Relaxed point defects in MgCu2Cs2I6 (P21/m)

Each is one defect in a periodic cell, named by the atoms that it adds and removes. Nearby atoms may have rearranged, and its site needn't be the most stable one. Unless it was free, the lattice is the bulk crystal's, which may come from another functional.

I in place of one Cu atom (Cs12Cu11I37Mg6, charge -1, atomic moments summing to 0.8 μB), loosely relaxed in r2SCAN+rVV10:
66
Lattice="8.1567 -6.7255 -0.0557 -8.1567 -13.4511 0.0557 1.4208 6.7255 -14.7941" pbc="T T T"
Cu 0.661 -10.542 -13.952
Cu 1.201 -6.443 -14.028
Cu 8.691 0.166 -13.872
I -1.108 -5.157 -13.776
Cu 0.289 -2.957 -13.795
Cu 0.368 0.62 -13.812
Cu 0.463 3.224 -13.847
I 6.334 -4.712 -13.738
I 2.675 1.832 -13.573
I 6.615 1.631 -13.398
I -5.335 -5.339 -13.349
I 2.597 -4.092 -13.241
Cs 4.744 -8.21 -12.607
I 0.911 -8.395 -12.33
Cs 4.973 -1.517 -11.974
Cs -3.33 -8.47 -11.943
I 8.886 -1.727 -11.92
I 0.311 -1.172 -11.848
Cs 0.607 -4.977 -10.032
Cs 0.66 -11.777 -9.865
I 4.805 -5.103 -9.887
I -3.44 -5.112 -9.798
I -3.406 -11.767 -9.729
Cs 0.693 1.796 -9.658
I 2.715 -8.431 -8.68
I 2.768 -1.713 -8.668
I -1.343 -8.421 -8.592
I -1.4 -1.761 -8.53
I 6.85 -1.71 -8.521
I -5.42 -8.455 -8.395
Mg 4.688 -10.128 -7.459
Mg 4.759 -6.776 -7.519
Mg 4.788 -3.417 -7.522
Mg 4.799 -0.05 -7.414
Mg -3.329 -10.119 -7.308
Mg -3.404 -6.759 -7.349
I 2.693 -5.086 -6.43
I -1.296 -11.836 -6.259
I 2.694 -11.814 -6.263
I -1.389 -5.06 -6.259
I 6.766 -5.114 -6.328
I -5.343 -11.823 -6.191
Cs 0.711 -8.095 -5.324
Cs 0.697 -1.947 -5.297
I 4.707 -8.399 -5.055
I 4.73 -1.817 -5.082
I -3.254 -8.427 -4.959
Cs 0.898 -15.524 -4.621
I 0.809 0.896 -3.098
I 0.494 -10.681 -2.833
Cs 4.511 -5.15 -2.829
Cs -2.955 -12.355 -2.715
Cs 4.51 -11.559 -2.735
I 0.581 -4.865 -2.741
I -1.22 -16.225 -1.503
I -5.048 -9.663 -1.309
I 1.375 -13.488 -1.154
Cu 0.91 -17.727 -1.016
I 6.849 -8.359 -1.014
I -1.552 -7.92 -0.952
I -5.023 -15.221 -0.886
I 2.997 -7.992 -0.949
Cu 0.752 -6.705 -0.777
Cu 0.898 -3.033 -0.792
Cu -7.157 -13.682 -0.687
Cu 0.776 -9.334 -0.634

I in place of one Mg atom (Cs12Cu12I37Mg5, charge -1), loosely relaxed in r2SCAN+rVV10:
66
Lattice="8.1567 -6.7255 -0.0557 -8.1567 -13.4511 0.0557 1.4208 6.7255 -14.7941" pbc="T T T"
Cu 0.57 -10.351 -14.009
Cu 0.604 -6.729 -14.045
Cu 0.568 -3.405 -13.961
Cu 0.523 -13.108 -13.931
I 2.683 -5.057 -13.77
Cu 0.538 0.095 -13.826
I 6.537 1.759 -13.815
Cu 0.463 3.429 -13.85
I -5.375 -5.057 -13.706
I -1.394 -5.084 -13.735
I 2.582 1.817 -13.581
I 6.684 -5.001 -13.546
Cs 4.902 -8.421 -12.187
I 0.819 -8.492 -12.126
Cs 4.851 -1.69 -12.075
I 8.886 -1.478 -12.058
I 0.839 -1.723 -11.976
Cs -3.28 -8.392 -11.789
I -3.446 -4.981 -10.048
I -3.41 -11.84 -9.861
Cs 0.683 -11.748 -9.867
I 4.673 -5.061 -9.908
Cs 0.53 -5.193 -9.83
Cs 0.702 1.762 -9.846
I 6.755 -1.777 -8.663
I 2.807 -8.378 -8.649
I 2.708 -1.73 -8.566
I -1.327 -1.641 -8.645
I -5.463 -8.504 -8.469
I -1.22 -8.544 -8.475
Mg -3.22 -3.586 -7.667
Mg -3.338 -10.003 -7.488
Mg 4.751 -3.424 -7.503
Mg 4.737 -0.045 -7.497
Mg 4.794 -6.795 -7.441
I 2.507 -11.224 -6.453
I -1.326 -12.013 -6.351
I 6.835 -5.069 -6.391
I 2.759 -5.077 -6.304
I -1.244 -4.93 -6.301
I -5.371 -11.814 -6.249
I -4.437 -6.827 -5.187
Cs 0.498 -15.351 -5.052
Cs 0.685 -1.721 -5.146
I 4.875 -8.349 -4.995
Cs 0.821 -8.113 -4.986
I 4.733 -1.796 -5.02
I -2.814 -9.165 -4.633
I 0.626 -11.676 -2.891
I -7.482 -11.936 -2.795
Cs 4.717 -5.059 -2.846
I 0.665 -4.865 -2.764
Cs -3.541 -12.169 -2.628
Cs 4.804 -11.359 -2.455
I -1.133 -15.209 -1.252
I -5.203 -8.42 -1.203
I -1.194 -8.282 -1.086
I 2.876 -8.255 -1.079
I 6.858 -8.31 -1.135
Cu 0.975 -16.811 -0.984
Cu 0.962 -13.499 -1.042
I -5.112 -15.191 -0.867
Cu 0.913 -9.965 -0.944
Cu -7.208 -13.681 -0.798
Cu 0.867 -6.611 -0.828
Cu 0.858 -3.096 -0.803

I in place of one Mg atom (Cs12Cu12I37Mg5, charge -3), loosely relaxed in r2SCAN+rVV10:
66
Lattice="8.1567 -6.7255 -0.0557 -8.1567 -13.4511 0.0557 1.4208 6.7255 -14.7941" pbc="T T T"
Cu 8.53 -0.104 -14.165
Cu 0.419 -10.192 -14.024
Cu 0.531 -6.63 -13.993
Cu 0.494 3.242 -14.002
Cu 0.456 -3.63 -13.942
Cu 0.532 -0.091 -13.868
I 6.607 1.647 -13.934
I -1.586 -5.211 -13.789
I -5.625 -5.243 -13.663
I 2.678 -5.031 -13.716
I -1.494 1.55 -13.617
I 2.544 1.582 -13.575
I 1.349 -8.47 -12.325
Cs -3.967 -8.43 -12.186
I 8.576 -1.736 -12.082
I 0.67 -1.879 -11.936
Cs 4.667 -1.841 -11.878
Cs 5.009 -8.343 -11.754
I 4.419 1.474 -10.262
Cs 0.61 -5.38 -10.138
I -3.382 -4.912 -10.003
I -1.354 -8.992 -9.906
I 4.733 -5.035 -9.824
Cs 0.982 -11.838 -9.725
Cs 0.627 1.737 -9.705
I -5.348 -8.419 -8.551
I 2.669 -1.598 -8.562
I 6.75 -1.544 -8.566
I 2.523 -8.273 -8.464
I -1.54 -1.845 -8.123
Mg -3.517 -13.068 -7.637
Mg -2.81 -8.822 -7.487
Mg 4.694 -3.261 -7.464
Mg -2.86 -4.299 -7.185
Mg 4.475 -6.868 -7.113
I -1.149 -6.549 -7.124
I -1.473 -11.331 -6.6
I 6.672 -4.988 -6.358
I 2.566 -4.756 -6.371
I -5.552 -11.719 -6.268
I 2.819 -11.651 -6.193
Cs 0.863 -15.046 -5.247
I 4.954 -1.432 -5.095
Cs 1.041 -1.429 -4.99
Cs 0.722 -8.595 -4.78
I -1.519 -3.899 -4.734
I -3.491 -8.473 -4.635
I 4.246 -7.79 -4.517
Cs -3.557 -11.759 -2.857
Cs 4.865 -4.609 -2.905
I 0.461 -11.792 -2.775
I -7.509 -11.743 -2.804
I 1.18 -5.421 -2.655
Cs 4.248 -11.985 -2.553
I -1.207 -15.149 -1.269
I -1.164 -1.866 -1.304
I 2.883 -1.734 -1.252
I -1.299 -8.488 -1.103
Cu 0.902 -16.809 -0.866
Cu -7.32 -13.589 -0.93
Cu 0.94 -13.583 -0.922
Cu 0.89 -9.899 -0.85
Cu 0.919 -3.506 -0.926
I 3.131 -8.644 -0.821
I -5.222 -8.499 -0.775
Cu 1.002 -7.192 -0.756

I in place of one Mg atom (Cs12Cu12I37Mg5, charge -2, atomic moments summing to 0.7 μB), loosely relaxed in r2SCAN+rVV10:
66
Lattice="8.1567 -6.7255 -0.0557 -8.1567 -13.4511 0.0557 1.4208 6.7255 -14.7941" pbc="T T T"
Cu 8.564 -0.177 -14.131
Cu 0.447 -10.282 -13.972
Cu 0.542 3.129 -14.008
Cu 0.508 -6.785 -13.921
Cu 0.409 -3.496 -13.904
Cu 0.526 -0.027 -13.887
I 6.626 1.55 -13.922
I -1.526 -5.229 -13.754
I -5.6 -5.304 -13.681
I 2.594 -5.042 -13.693
I 2.63 1.523 -13.695
I 6.639 -5.156 -13.636
I 1.256 -8.573 -12.197
Cs -3.698 -8.445 -12.132
I 8.733 -1.824 -12.091
Cs 4.802 -1.778 -11.986
Cs 5.048 -8.333 -11.882
I 0.699 -1.789 -11.922
I 4.634 1.567 -10.222
Cs 0.661 -5.277 -10.052
I -3.434 -4.934 -10.062
Cs 0.826 -11.892 -9.774
I 4.781 -5.045 -9.83
Cs 0.733 1.732 -9.741
I -1.232 -8.723 -9.472
I 2.758 -1.573 -8.617
I 6.805 -1.493 -8.589
I -5.324 -8.414 -8.536
I 2.764 -8.422 -8.365
I -1.386 -1.794 -8.274
Mg -3.463 -13.04 -7.63
Mg -3.364 -3.869 -7.503
Mg 4.764 -3.208 -7.472
Mg 4.706 -6.727 -7.251
Mg -2.923 -8.829 -7.23
I -1.21 -6.35 -6.984
I -1.488 -11.325 -6.468
I 6.771 -4.917 -6.379
I 2.619 -4.798 -6.423
I -5.53 -11.752 -6.265
I 2.68 -11.763 -6.204
Cs 0.812 -15.093 -5.193
I 4.953 -1.458 -5.099
I -1.829 -3.858 -5.006
Cs 1.023 -1.504 -5.009
Cs 0.825 -8.636 -4.825
I 4.471 -7.757 -4.632
I -3.53 -8.451 -4.513
Cs 4.795 -4.591 -2.872
I -7.567 -11.823 -2.82
Cs -3.606 -11.812 -2.793
I 0.391 -11.824 -2.757
I 0.957 -5.386 -2.807
Cs 4.175 -12.014 -2.476
I -1.189 -1.947 -1.28
I -1.226 -15.218 -1.187
I 2.874 -1.774 -1.201
I -1.365 -8.453 -1.087
Cu 0.928 -3.549 -0.978
Cu 0.812 -0.194 -1.001
Cu 0.863 -16.916 -0.878
Cu 0.88 -13.574 -0.885
Cu 0.808 -9.924 -0.864
I 3.02 -8.624 -0.943
Cu 0.913 -7.149 -0.856
I -5.317 -8.535 -0.79

Cs in place of one I atom (Cs13Cu12I35Mg6, charge +2), relaxed in r2SCAN+rVV10:
66
Lattice="8.1567 -6.7255 -0.0557 -8.1567 -13.4511 0.0557 1.4208 6.7255 -14.7941" pbc="T T T"
Cu 8.227 -0.539 -14.267
Cu 0.105 -9.556 -14.231
Cu 0.59 -7.029 -14.003
Cu 0.505 3.643 -13.975
I -1.191 -11.756 -13.885
Cu 0.543 -3.42 -13.879
Cu 0.529 0.108 -13.863
I 2.582 -5.197 -13.664
I 6.766 -4.86 -13.663
I 2.585 1.857 -13.654
I -1.34 -5.237 -13.604
Cs -5.067 -5.05 -13.334
I 1.091 -8.728 -12.054
I 9.21 -1.362 -12.094
I 0.855 -1.669 -11.974
Cs 4.821 -1.706 -11.96
Cs 5.156 -8.079 -11.944
Cs -3.051 -8.713 -11.846
I -3.393 -5.053 -9.858
Cs 0.71 -5.059 -9.822
I 4.806 -4.998 -9.785
Cs 0.689 1.706 -9.761
I -3.389 -11.826 -9.721
Cs 0.601 -11.788 -9.476
I 2.796 -8.408 -8.593
I -5.356 -8.436 -8.517
I -1.284 -8.439 -8.491
I -1.31 -1.668 -8.48
I 2.76 -1.678 -8.503
I 6.85 -1.689 -8.538
Mg -3.344 -6.735 -7.381
Mg 4.801 -6.722 -7.387
Mg -3.364 -3.358 -7.39
Mg 4.794 -3.368 -7.359
Mg 4.758 -0.023 -7.351
Mg -3.372 -10.103 -7.307
I 2.785 -11.781 -6.304
I 2.733 -5.077 -6.293
I -1.334 -5.044 -6.303
I -1.377 -11.792 -6.151
I 6.82 -5.049 -6.169
I -5.422 -11.754 -6.111
Cs 0.752 -15.124 -5.118
Cs 0.72 -1.714 -5.105
I 4.763 -8.453 -5.032
Cs 0.769 -8.394 -4.954
I 4.741 -1.684 -4.97
I -3.339 -8.387 -4.932
Cs 4.574 -5.112 -2.857
I 0.813 -11.784 -2.823
I 0.674 -5.013 -2.822
Cs -3.342 -11.596 -2.726
Cs -3.433 -5.164 -2.703
I 0.535 -18.477 -2.237
I 6.619 -8.626 -1.595
I -1.492 -14.881 -1.55
Cu 0.687 -16.094 -1.217
Cu 0.64 -0.692 -1.226
I -1.191 -8.398 -1.081
Cu 0.992 -13.592 -0.968
I 2.858 -8.375 -0.951
Cu 0.903 -3.214 -0.951
I -5.207 -15.03 -0.828
Cu 0.925 -10.097 -0.832
I -5.136 -8.522 -0.836
Cu 0.904 -6.685 -0.823

Cs in place of one I atom (Cs13Cu12I35Mg6, charge +1, atomic moments summing to 0.4 μB), loosely relaxed in r2SCAN+rVV10:
66
Lattice="8.1567 -6.7255 -0.0557 -8.1567 -13.4511 0.0557 1.4208 6.7255 -14.7941" pbc="T T T"
Cu 8.419 -0.523 -14.264
Cu 0.351 -9.572 -14.219
Cu 0.512 -7.022 -14.005
Cu 0.484 3.647 -13.968
Cu 0.537 -3.434 -13.879
Cu 0.539 0.111 -13.862
I -1.018 -11.758 -13.826
I 2.561 -5.216 -13.697
I 2.604 1.868 -13.702
I -1.407 -5.171 -13.602
I 6.745 -4.897 -13.643
Cs -5.182 -5.049 -13.344
Cs 5.106 -8.11 -12.011
I 0.864 -1.671 -11.973
Cs 4.863 -1.696 -11.986
I 9.15 -1.461 -12.011
Cs -3.037 -8.717 -11.925
I 0.955 -8.577 -11.933
I -3.41 -5.071 -9.859
Cs 0.695 -5.068 -9.852
I -3.383 -11.817 -9.757
I 4.786 -5.005 -9.799
Cs 0.687 1.709 -9.8
Cs 0.6 -11.787 -9.495
I 2.785 -8.4 -8.556
I -5.366 -8.436 -8.48
I -1.302 -8.434 -8.474
I -1.306 -1.671 -8.516
I 2.749 -1.687 -8.507
I 6.848 -1.687 -8.533
Mg -3.354 -6.732 -7.374
Mg 4.801 -6.726 -7.389
Mg -3.361 -3.365 -7.389
Mg 4.788 -3.371 -7.364
Mg 4.763 -0.018 -7.353
Mg -3.372 -10.108 -7.303
I 2.778 -11.782 -6.267
I -1.319 -5.051 -6.301
I 2.733 -5.07 -6.284
I 6.831 -5.057 -6.208
I -5.44 -11.764 -6.127
I -1.356 -11.783 -6.137
Cs 0.731 -1.699 -5.065
Cs 0.748 -15.138 -5.03
I 4.771 -8.437 -5.02
I 4.731 -1.707 -4.981
I -3.333 -8.383 -4.925
Cs 0.785 -8.398 -4.912
I 0.815 -11.769 -2.82
Cs 4.669 -5.084 -2.787
I 0.72 -5.024 -2.827
Cs -3.393 -11.617 -2.711
Cs -3.441 -5.181 -2.673
I -7.541 -11.763 -2.377
I -1.504 -14.821 -1.558
I 6.608 -8.667 -1.58
Cu 0.627 -0.556 -1.176
Cu 0.702 -16.246 -1.098
I -1.194 -8.399 -1.073
Cu 0.889 -13.685 -0.987
I -5.134 -8.45 -0.96
I 2.849 -8.379 -0.961
Cu 0.836 -3.135 -0.981
I -5.23 -15.056 -0.903
Cu 0.92 -10.103 -0.822
Cu 0.898 -6.688 -0.826

Cu in place of one I atom (Cs12Cu13I35Mg6, charge +2), loosely relaxed in r2SCAN+rVV10:
66
Lattice="8.1567 -6.7255 -0.0557 -8.1567 -13.4511 0.0557 1.4208 6.7255 -14.7941" pbc="T T T"
Cu 0.396 -5.909 -14.504
Cu 8.051 -0.29 -14.43
Cu 0.082 -10.222 -14.318
Cu 1.831 -12.05 -14.078
Cu 0.635 3.796 -14.077
Cu 0.404 -3.46 -13.883
I 6.414 1.562 -13.944
Cu 0.455 0.185 -13.808
I -1.757 -4.919 -13.633
I 2.618 -5.15 -13.48
I 6.836 -4.638 -13.54
I 2.532 1.937 -13.53
I 1.967 -9.943 -12.524
I -6.529 -7.488 -12.441
Cs -2.849 -8.499 -11.979
I 0.849 -1.675 -11.987
Cs -2.919 -1.385 -12.024
Cs 4.729 -1.704 -11.896
I -3.368 -5.089 -9.83
I 4.835 -4.995 -9.771
I -3.357 -11.813 -9.737
Cs 0.691 -4.978 -9.702
Cs 0.695 1.642 -9.674
Cs 0.666 -11.836 -9.417
I 2.784 -8.409 -8.726
I -5.356 -8.45 -8.608
I -1.242 -8.445 -8.508
I -1.3 -1.672 -8.475
I 2.797 -1.686 -8.462
I 6.868 -1.703 -8.535
Mg -3.374 -10.1 -7.352
Mg 4.775 -6.752 -7.425
Mg -3.347 -6.726 -7.421
Mg -3.391 -3.39 -7.441
Mg -3.365 -13.468 -7.29
Mg 4.829 -3.384 -7.339
I 2.742 -11.799 -6.27
I 2.723 -5.066 -6.319
I -1.35 -5.036 -6.25
I -5.436 -11.769 -6.131
I -1.379 -11.786 -6.138
I 6.819 -5.084 -6.135
I 4.698 -8.454 -5.05
Cs 0.759 -15.103 -5.012
I -3.351 -8.39 -4.991
Cs 0.727 -8.417 -4.99
Cs 0.735 -1.745 -5.042
I 4.827 -1.708 -4.951
Cs 4.541 -5.163 -2.925
Cs -3.429 -11.665 -2.754
I 0.639 -5.082 -2.829
I 0.66 -11.766 -2.7
Cs -3.493 -5.091 -2.643
I -7.486 -11.844 -1.774
I 6.693 -8.581 -1.659
I -5.13 -15.184 -1.041
I -1.382 -14.878 -1.044
I -5.123 -8.369 -1.047
I -1.211 -8.318 -1.017
Cu 1.024 -3.344 -0.972
I 2.811 -8.353 -0.879
Cu 0.982 -13.593 -0.838
Cu 0.862 -10.061 -0.734
Cu 0.893 -6.604 -0.716
Cu 0.739 -0.83 -0.474
Cu 0.913 -16.325 -0.379

Cu in place of one I atom (Cs12Cu13I35Mg6, charge -2), relaxed in r2SCAN+rVV10:
66
Lattice="8.1567 -6.7255 -0.0557 -8.1567 -13.4511 0.0557 1.4208 6.7255 -14.7941" pbc="T T T"
Cu 0.374 -6.424 -14.036
Cu 0.415 -3.692 -13.96
Cu 0.471 3.342 -13.996
Cu 0.497 0.016 -13.88
I 6.634 -5.117 -13.665
I -1.821 -4.96 -13.73
I 2.648 -4.991 -13.672
I 2.61 1.574 -13.661
Cu 1.118 -13.113 -13.466
Cu 1.053 -10.414 -13.51
I -1.258 -11.79 -13.135
Cs 4.512 -8.5 -12.302
Cs -3.52 -8.367 -12.227
I 0.494 -8.151 -12.048
I 8.778 -1.853 -11.972
I 0.676 -1.819 -11.995
Cs 4.857 -1.64 -12.021
Cs 0.601 1.601 -9.893
Cs 0.642 -11.755 -9.831
I -3.45 -5.038 -9.823
Cs 0.629 -5.028 -9.834
I 4.729 -5.023 -9.843
I -3.487 -11.773 -9.738
I -1.398 -8.408 -8.561
I 2.701 -8.388 -8.6
I -1.406 -1.658 -8.57
I -5.464 -8.376 -8.459
I 2.695 -1.681 -8.511
I 6.779 -1.673 -8.532
Mg 4.749 -10.059 -7.459
Mg -3.415 -10.078 -7.369
Mg -3.391 -6.706 -7.41
Mg 4.757 -6.705 -7.419
Mg 4.763 -3.367 -7.385
Mg 4.736 0 -7.394
I -1.354 -11.77 -6.253
I 2.753 -11.75 -6.292
I 6.818 -5.064 -6.261
I -1.339 -5.001 -6.304
I 2.729 -5.047 -6.263
I -5.428 -11.754 -6.208
Cs 0.75 -8.383 -5.075
I -3.306 -8.36 -4.977
I 4.768 -8.392 -5.037
I 4.797 -1.684 -5.018
Cs 0.748 -15.118 -4.786
Cs 0.788 -1.74 -4.77
I 0.834 -11.497 -2.821
I 0.756 -5.338 -2.801
I -7.184 -11.794 -2.721
Cs -3.366 -11.663 -2.73
Cs -3.355 -4.998 -2.695
Cs 5.408 -5.085 -2.163
I -1.368 -14.656 -1.428
I -1.293 -2.071 -1.437
I -5.145 -8.113 -1.302
I 3.054 -2.06 -1.312
I -1.334 -8.464 -1.084
I 3.117 -8.414 -0.974
Cu 0.855 -13.479 -0.909
Cu 0.892 -3.379 -0.914
Cu 0.909 -9.769 -0.807
Cu 0.912 -7.081 -0.819
Cu 0.969 -16.113 -0.344
Cu 0.881 -18.493 -0.174
Cu -7.089 -14.147 -0.227

Cu in place of one I atom (Cs12Cu13I35Mg6, charge +1, atomic moments summing to 0.6 μB), relaxed in r2SCAN+rVV10:
66
Lattice="8.1567 -6.7255 -0.0557 -8.1567 -13.4511 0.0557 1.4208 6.7255 -14.7941" pbc="T T T"
Cu 8.296 0.206 -14.634
Cu 2.244 -12.003 -14.442
Cu 0.719 3.851 -13.968
Cu 0.437 -10.513 -13.908
Cu 0.468 -6.789 -13.909
Cu 0.462 -3.42 -13.823
Cu 0.458 0.224 -13.799
I 6.414 1.604 -13.803
I -1.531 -5.124 -13.603
I 2.562 -5.111 -13.581
I 2.563 1.909 -13.597
I 6.881 -4.55 -13.479
I -6.356 -7.371 -12.654
I 0.933 -8.68 -12.112
Cs -2.861 -8.514 -11.991
Cs 4.6 -1.703 -11.988
Cs 4.908 -8.413 -11.939
I 0.665 -1.602 -11.929
I -3.404 -11.799 -9.762
I -3.431 -5.068 -9.805
Cs 0.656 -5.069 -9.807
I 4.775 -5.06 -9.768
Cs 0.661 1.653 -9.689
Cs 0.689 -11.761 -9.622
I 6.838 -1.709 -8.651
I -5.389 -8.438 -8.6
I -1.311 -8.422 -8.48
I 2.727 -8.422 -8.537
I 2.759 -1.695 -8.499
I -1.328 -1.683 -8.445
Mg -3.39 -10.1 -7.353
Mg 4.758 -10.114 -7.414
Mg 4.769 -6.752 -7.354
Mg -3.385 -6.738 -7.384
Mg 4.81 -3.385 -7.391
Mg 4.792 -0.013 -7.41
I -1.368 -5.072 -6.251
I 2.721 -5.047 -6.269
I -1.348 -11.787 -6.223
I 2.738 -11.822 -6.246
I 6.823 -5.053 -6.151
I -5.403 -11.772 -6.142
Cs 0.744 -15.132 -5.006
I 4.736 -8.458 -4.975
I -3.37 -8.417 -4.952
Cs 0.756 -1.707 -5.011
I 4.838 -1.688 -5.031
Cs 0.723 -8.445 -4.919
Cs 4.562 -5.103 -2.861
I 0.562 -5.06 -2.821
Cs -3.234 -11.757 -2.67
I 0.728 -11.808 -2.717
Cs -3.51 -5.109 -2.559
I -7.167 -11.907 -2.264
I 6.697 -8.486 -1.53
I -1.287 -15.121 -1.236
I -5.054 -15.285 -1.088
I -1.236 -8.329 -0.996
I 2.8 -8.348 -0.999
Cu 0.972 -3.263 -1.011
I -5.126 -8.421 -0.88
Cu 0.846 -0.71 -0.907
Cu 0.896 -13.693 -0.828
Cu 0.846 -10.059 -0.774
Cu 0.853 -6.643 -0.748
Cu 0.872 -16.438 -0.47

Cu in place of one I atom (Cs12Cu13I35Mg6, charge -1, atomic moments summing to 0.6 μB), loosely relaxed in r2SCAN+rVV10:
66
Lattice="8.1567 -6.7255 -0.0557 -8.1567 -13.4511 0.0557 1.4208 6.7255 -14.7941" pbc="T T T"
Cu 0.439 -6.45 -14.036
Cu 0.518 3.334 -13.986
Cu 0.422 -3.679 -13.949
Cu 0.485 0.003 -13.869
I -1.768 -5.039 -13.718
I 2.657 -5.002 -13.68
I 6.661 -5.064 -13.643
I 2.595 1.592 -13.643
Cu 0.999 -12.971 -13.494
Cu 0.974 -10.516 -13.52
I -1.411 -11.768 -13.18
Cs 4.732 -8.455 -12.182
Cs -3.385 -8.385 -12.105
I 0.677 -8.292 -12.107
I 8.912 -1.689 -12.072
I 0.68 -1.824 -11.986
Cs 4.842 -1.656 -12.011
Cs 0.613 1.652 -9.89
Cs 0.635 -11.744 -9.772
Cs 0.653 -5.072 -9.828
I -3.457 -5.03 -9.823
I 4.728 -5.041 -9.828
I -3.484 -11.771 -9.736
I -1.385 -8.411 -8.572
I 2.717 -8.384 -8.578
I 6.792 -1.674 -8.575
I -5.451 -8.383 -8.452
I -1.374 -1.652 -8.542
I 2.7 -1.686 -8.516
Mg -3.405 -10.084 -7.37
Mg 4.764 -10.062 -7.437
Mg -3.387 -6.707 -7.408
Mg 4.77 -6.712 -7.402
Mg 4.771 -3.362 -7.394
Mg 4.748 -0.001 -7.4
I -1.344 -11.76 -6.252
I 2.751 -11.762 -6.275
I 2.746 -5.054 -6.266
I 6.826 -5.05 -6.291
I -1.335 -5.034 -6.288
I -5.413 -11.745 -6.214
I -3.31 -8.382 -4.982
Cs 0.757 -8.383 -5.049
I 4.773 -8.392 -5.019
I 4.82 -1.676 -5.008
Cs 0.767 -15.097 -4.85
Cs 0.792 -1.743 -4.826
I -7.224 -11.774 -2.79
Cs -3.37 -11.695 -2.75
I 0.822 -11.551 -2.807
I 0.769 -5.28 -2.79
Cs -3.376 -5.042 -2.675
Cs 5.219 -5.059 -2.302
I -1.346 -14.749 -1.385
I -1.303 -1.998 -1.388
I -5.161 -8.258 -1.164
I 3.017 -1.889 -1.171
I -1.344 -8.465 -1.086
I 3.092 -8.407 -0.979
Cu 0.896 -13.479 -0.94
Cu 0.911 -3.377 -0.925
Cu 0.898 -9.777 -0.806
Cu 0.89 -7.067 -0.816
Cu 0.794 -16.073 -0.412
Cu 0.803 -18.489 -0.321
Cu 0.849 -0.743 -0.338

Cu in place of one Mg atom (Cs12Cu13I36Mg5, charge -1), loosely relaxed in r2SCAN+rVV10:
66
Lattice="8.1567 -6.7255 -0.0557 -8.1567 -13.4511 0.0557 1.4208 6.7255 -14.7941" pbc="T T T"
Cu 8.66 0.088 -13.993
Cu 0.506 -10.179 -13.937
Cu 0.514 -6.646 -13.935
Cu 0.509 -3.444 -13.927
Cu 0.512 0.084 -13.92
Cu 0.505 3.277 -13.928
I 6.626 -5.047 -13.802
I 6.626 1.682 -13.766
I 2.628 -11.78 -13.663
I -1.518 -5.051 -13.745
I 2.636 -5.037 -13.649
I 2.634 1.685 -13.649
I 0.775 -8.41 -12.011
Cs 4.887 -8.428 -12.034
I 0.75 -1.682 -11.978
Cs 4.876 -1.664 -12.047
I 8.906 -1.672 -12.05
Cs -3.281 -8.367 -11.922
I -3.396 -4.987 -9.953
I 4.762 -5.064 -9.859
I -3.397 -11.743 -9.811
Cs 0.576 -5.101 -9.779
Cs 0.71 1.729 -9.798
Cs 0.717 -11.73 -9.743
I 2.784 -8.408 -8.554
I 6.833 -1.677 -8.573
I -1.282 -8.432 -8.548
I -5.343 -8.31 -8.486
I -1.317 -1.726 -8.496
I 2.755 -1.676 -8.541
Mg -3.389 -3.561 -7.457
Mg -3.378 -13.395 -7.396
Mg 4.801 -6.788 -7.403
Mg 4.788 -3.366 -7.425
Mg -3.338 -9.893 -7.299
Cu -3.401 -6.707 -7.342
I -1.351 -11.758 -6.252
I -5.416 -11.725 -6.252
I -1.378 -5.151 -6.267
I 2.743 -5.066 -6.289
I 6.818 -5.058 -6.307
I 2.702 -11.749 -6.246
Cs 0.701 -8.449 -5.066
Cs 0.846 -15.082 -5.023
I 4.81 -8.439 -4.99
Cs 0.713 -1.728 -4.996
I 4.802 -1.67 -4.993
I -3.323 -8.461 -4.806
I -7.484 -11.776 -2.761
I 0.658 -11.76 -2.8
Cs -3.458 -11.75 -2.764
Cs -3.455 -5.089 -2.826
I 0.663 -5.052 -2.808
Cs 4.701 -5.068 -2.807
I -1.211 -15.138 -1.157
I -1.208 -8.4 -1.133
I 2.951 -8.408 -1.082
I -1.214 -1.683 -1.146
I -5.205 -15.133 -1.003
I -5.215 -8.4 -0.997
Cu 0.913 -16.734 -0.871
Cu 0.91 -13.526 -0.873
Cu 0.915 -9.998 -0.862
Cu 0.915 -6.813 -0.861
Cu 0.915 -3.277 -0.87
Cu -7.247 -13.539 -0.818
